Relaxed structures: Gd3AlO

Hydrostatic pressure was applied to Gd3AlO. The atoms and the lattice relaxed at each pressure.

Gd3AlO (P-4m2), spin-polarized, relaxed in PBEsol:
{"group": "P-4m2", "cell": {"a": 4.726, "c": 4.728}, "sites": [["Al", "1a", 0, 0, 0], ["Gd", "1b", 0.5, 0.5, 0], ["Gd", "2g", 0, 0.5, 0.5015], ["O", "1c", 0.5, 0.5, 0.5]]}

Gd3AlO (P-4m2), at 1.5 GPa, spin-polarized, relaxed in PBEsol:
{"group": "P-4m2", "cell": {"a": 4.699, "c": 4.702}, "sites": [["Al", "1a", 0, 0, 0], ["Gd", "1b", 0.5, 0.5, 0], ["Gd", "2g", 0, 0.5, 0.5015], ["O", "1c", 0.5, 0.5, 0.5]]}

Gd3AlO (P-4m2), at 3 GPa, spin-polarized, relaxed in PBEsol:
{"group": "P-4m2", "cell": {"a": 4.674, "c": 4.677}, "sites": [["Al", "1a", 0, 0, 0], ["Gd", "1b", 0.5, 0.5, 0], ["Gd", "2g", 0, 0.5, 0.5014], ["O", "1c", 0.5, 0.5, 0.5]]}

Gd3AlO (P-4m2), at 6 GPa, spin-polarized, relaxed in PBEsol:
{"group": "P-4m2", "cell": {"a": 4.629, "c": 4.632}, "sites": [["Al", "1a", 0, 0, 0], ["Gd", "1b", 0.5, 0.5, 0], ["Gd", "2g", 0, 0.5, 0.5014], ["O", "1c", 0.5, 0.5, 0.5]]}
